Relaxed structures: Pbcn W2C(111) on Pbcn Mo2C(111)

1 cell of W2C(111) on 1 of Mo2C(111), with [10-1] along [10-1]; the film is strained by +0.3% and −0.1% in the plane and +0.1% along its normal. The learned potential PET-MAD placed the film on the substrate, for up to three pairs of terminations. DFT then relaxed up to 6 Å on each side of the interface, with the rest of the substrate held and the rest of the film rigid, and the same atoms of each slab alone.

The slab of Pbcn Mo2C(111) alone (16 C and 32 Mo atoms), relaxed in r2SCAN+rVV10:
48
Lattice="7.0287 0 0 -3.1709 6.985 0 0 0 25.6" pbc="T T F"
C 0.022 0.194 7.306
Mo -0.17 2.314 7.296
C -1.489 3.854 7.438
Mo 2.11 0.304 7.471
Mo 5.05 0.101 7.906
C 3.545 1.608 8.05
C 1.997 5.015 8.116
Mo 4.08 5.192 8.072
Mo -0.072 5.028 8.447
Mo 2.075 2.986 8.639
Mo 4.972 2.689 9.149
Mo 0.218 0.824 9.469
Mo 3.099 0.556 9.986
Mo 2.129 5.606 10.262
C 1.654 2.014 10.441
C 0.052 5.465 10.46
Mo -2.04 5.305 10.647
Mo 0.214 3.433 11.028
C 5.165 3.28 11.198
C 3.583 6.79 11.229
Mo 3.092 3.183 11.443
Mo 5.301 1.25 11.719
Mo 1.189 0.937 12.207
Mo 0.185 6.069 12.468
Mo 3.095 5.768 12.994
Mo 5.294 3.819 13.23
C 4.814 0.222 13.488
C 3.209 3.699 13.467
Mo 1.123 3.559 13.64
Mo 3.399 1.685 14.053
C -0.307 5.029 14.206
C 1.307 1.542 14.258
Mo 6.242 1.395 14.509
Mo -1.763 6.452 14.735
Mo 1.156 6.127 15.244
Mo 3.313 4.307 15.489
Mo -0.785 3.995 15.987
Mo 1.486 2.034 16.291
C -2.262 5.442 16.523
C -0.611 1.934 16.603
Mo 4.294 1.785 16.718
Mo 3.29 6.888 16.937
Mo -0.733 6.66 17.277
C 2.828 3.138 17.469
Mo 1.383 4.644 17.544
C 1.293 6.784 17.462
Mo 4.377 4.261 18.061
Mo -0.426 2.996 18.345

The slab of Pbcn Mo2C(111) alone (16 C and 32 Mo atoms), relaxed in r2SCAN+rVV10:
48
Lattice="7.0287 0 0 -3.1709 6.985 0 0 0 25.6" pbc="T T F"
Mo 1.798 4.07 7.297
Mo 3.946 2.787 7.583
Mo -0.032 2.372 8.052
C 0.052 0.264 8.18
C -1.506 3.855 8.195
Mo 2.095 0.374 8.343
Mo 5.077 0.156 8.718
Mo 4.085 5.262 8.87
C 1.955 5.098 9.038
C 3.582 1.587 9.138
Mo -0.158 5.016 9.302
Mo 2.105 3.032 9.644
Mo 5.071 2.724 10.123
Mo 0.206 0.863 10.376
Mo 3.1 0.551 10.913
Mo 2.132 5.628 11.116
C 1.637 1.989 11.41
C 0.054 5.464 11.354
Mo -2.032 5.326 11.547
Mo 0.208 3.455 11.946
C 5.16 3.302 12.14
C 3.581 6.793 12.13
Mo 3.09 3.176 12.379
Mo 5.285 1.235 12.611
Mo 1.189 0.937 13.127
Mo 0.173 6.066 13.399
Mo 3.091 5.76 13.881
Mo -1.71 3.832 14.168
C 4.814 0.232 14.363
C 3.233 3.728 14.426
Mo 1.156 3.585 14.578
Mo 3.386 1.697 14.953
C 1.299 1.55 15.145
C -0.287 5.011 15.166
Mo 6.255 1.41 15.372
Mo -1.716 6.453 15.669
Mo 1.168 6.229 16.13
Mo 3.394 4.359 16.475
Mo -0.708 4.043 16.961
Mo 1.416 2.043 17.154
Mo 4.297 1.808 17.544
C -0.645 2.024 17.522
C -2.197 5.384 17.608
Mo 3.336 6.938 17.737
Mo -0.752 6.688 18.108
C 2.876 3.112 18.242
Mo 1.548 4.669 18.267
C 1.336 6.811 18.314

The slab of Pbcn Mo2C(111) alone (16 C and 32 Mo atoms), relaxed in r2SCAN+rVV10:
48
Lattice="7.0287 0 0 -3.1709 6.985 0 0 0 25.6" pbc="T T F"
Mo 4.126 2.591 7.146
Mo -0.145 2.232 7.665
C 0.075 0.135 7.752
C -1.476 3.864 7.767
Mo 2.105 0.344 7.888
Mo 5.081 0.103 8.279
C 1.956 5.043 8.539
Mo 4.033 5.161 8.47
C 3.573 1.562 8.72
Mo -0.087 4.963 8.868
Mo 2.062 3.029 9.079
Mo 5.081 2.704 9.683
Mo 0.227 0.842 9.919
Mo 3.088 0.539 10.465
Mo 2.13 5.603 10.701
C 1.654 2.018 10.905
C 0.053 5.456 10.901
Mo -2.033 5.32 11.099
Mo 0.213 3.439 11.477
C 5.162 3.301 11.697
C 3.578 6.792 11.679
Mo 3.083 3.185 11.907
Mo 5.297 1.244 12.174
Mo 1.189 0.937 12.668
Mo 0.185 6.069 12.929
Mo 3.113 5.778 13.438
Mo -1.701 3.843 13.7
C 4.824 0.231 13.921
C 3.229 3.717 13.924
Mo 1.143 3.57 14.113
Mo 3.406 1.703 14.497
C 1.321 1.559 14.712
C -0.284 5.005 14.719
Mo 6.259 1.401 14.953
Mo -1.722 6.478 15.19
Mo 1.183 6.163 15.691
Mo 3.303 4.327 15.949
Mo -0.714 4.028 16.542
Mo 1.441 2.09 16.734
C -2.236 5.461 16.95
Mo 4.355 1.851 17.087
C -0.598 2.011 17.118
Mo 3.313 6.943 17.385
Mo -0.749 6.726 17.697
C 2.836 3.137 17.926
Mo 1.466 4.772 17.913
C 1.283 6.884 17.889
Mo 4.271 4.399 18.485
